Relaxed surfaces of TeSe3Be4 (I-42m)

Miller indices refer to the conventional cell with roughly a = 5.3 Å, c = 10.6 Å. A slab's termination, or an adsorbate's site, needn't be the most stable one. Unless it was free, the lattice is the bulk crystal's, which may come from another functional.

A (102) slab (24 Be, 18 Se and 6 Te atoms), relaxed in r2SCAN+rVV10:
48
Lattice="5.2849 0 0 0 14.9386 0 0 0 23.7752" pbc="T T F"
Te 2.656 1.85 6.94
Se 2.651 5.59 7.145
Se 2.657 9.395 7.135
Se 2.614 13.005 7.181
Be 1.529 3.817 7.636
Be 1.744 7.496 7.597
Be 1.597 11.174 7.734
Be 1.578 14.826 7.698
Be 3.934 1.834 9.035
Be 3.836 5.504 9.036
Be 3.807 9.434 9.038
Be 3.951 13.062 8.972
Se 5.206 3.707 9.087
Te 5.206 7.476 9.068
Se 5.202 11.196 9.124
Se 5.209 14.926 9.107
Se 2.579 1.848 10.898
Be 1.329 3.724 10.868
Se 2.58 5.59 10.922
Be 1.169 0.08 10.989
Be 1.318 7.446 11.045
Se 2.576 9.325 10.96
Be 1.185 11.108 11.011
Te 2.581 13.068 10.971
Be 3.96 9.334 12.73
Be 3.811 1.761 12.786
Te 5.224 3.713 12.804
Be 3.828 5.672 12.764
Se 5.218 7.455 12.815
Se 5.222 11.191 12.853
Be 3.971 13.056 12.908
Se 5.222 14.933 12.877
Be 1.291 0.007 14.74
Se 2.567 1.854 14.668
Se 2.56 5.584 14.651
Be 1.165 7.347 14.737
Te 2.564 9.304 14.707
Be 1.194 11.277 14.739
Se 2.563 13.073 14.689
Be 1.308 3.718 14.803
Be 4.24 5.606 16.041
Be 4.221 1.954 16.077
Be 4.172 12.963 16.139
Be 4.387 9.284 16.178
Se 5.256 3.775 16.595
Se 0.014 7.385 16.64
Se 0.009 11.19 16.631
Te 0.013 14.93 16.835

A (110) slab (12 Be, 9 Se and 3 Te atoms), relaxed in r2SCAN+rVV10 with the first 8 atoms held:
24
Lattice="6.4673 0 0 -2.1485 6.0999 0 0 0 23.7045" pbc="T T F"
Se 0 0 10.867
Be -0.1 2.235 10.867
Te 2.159 3.05 10.867
Be 2.177 5.452 10.867
Be -1.027 5.306 12.633
Se 3.234 0 12.736
Se -1.074 3.05 12.736
Be 3.28 2.256 12.838
Te -2.08 6.052 6.887
Se 2.186 3.031 7.048
Be 0.303 2.183 7.613
Be 2.36 5.089 7.613
Be 3.267 2.266 8.84
Se 3.217 0.016 9.021
Se 5.372 3.06 9.021
Be -1.068 5.335 9.008
Te 6.453 0.01 14.6
Be -0.001 2.402 14.64
Se 2.148 3.058 14.632
Be 2.053 5.303 14.64
Be 3.529 2.081 16.011
Be -0.716 5.086 16.123
Se -1.022 2.994 16.538
Se 1.155 6.069 16.538

A (110) slab (20 Be, 15 Se and 5 Te atoms), relaxed in r2SCAN+rVV10 with the first 16 atoms held:
40
Lattice="6.4673 0 0 -2.1485 6.0999 0 0 0 31.1785" pbc="T T F"
Be -1.027 5.306 12.633
Se 3.234 0 12.736
Se -1.074 3.05 12.736
Be 3.28 2.256 12.838
Te 0 0 14.604
Be 0.018 2.402 14.604
Se 2.159 3.05 14.604
Be 2.059 5.285 14.604
Be 3.28 2.256 16.37
Se 3.234 0 16.473
Se -1.074 3.05 16.473
Be -1.027 5.306 16.575
Se 0 0 18.341
Be -0.1 2.235 18.341
Te 2.159 3.05 18.341
Be 2.177 5.452 18.341
Te -2.07 6.045 6.876
Se 2.197 3.023 7.046
Be 0.315 2.174 7.615
Be 2.373 5.081 7.615
Be 3.277 2.259 8.84
Se 3.231 0.008 9.028
Se 5.385 3.05 9.028
Be -1.051 5.323 8.99
Se -2.138 6.093 10.836
Be -0.095 2.231 10.892
Te 2.17 3.042 10.866
Be 2.182 5.448 10.892
Be -1.024 5.304 20.095
Se -1.068 3.046 20.206
Se 1.091 6.096 20.206
Be 3.281 2.256 20.303
Te 6.46 0.005 22.068
Be 0.004 2.397 22.109
Se 2.152 3.055 22.101
Be 2.06 5.3 22.109
Be 3.534 2.077 23.479
Be -0.71 5.082 23.594
Se -1.018 2.99 24.007
Se 1.16 6.066 24.007
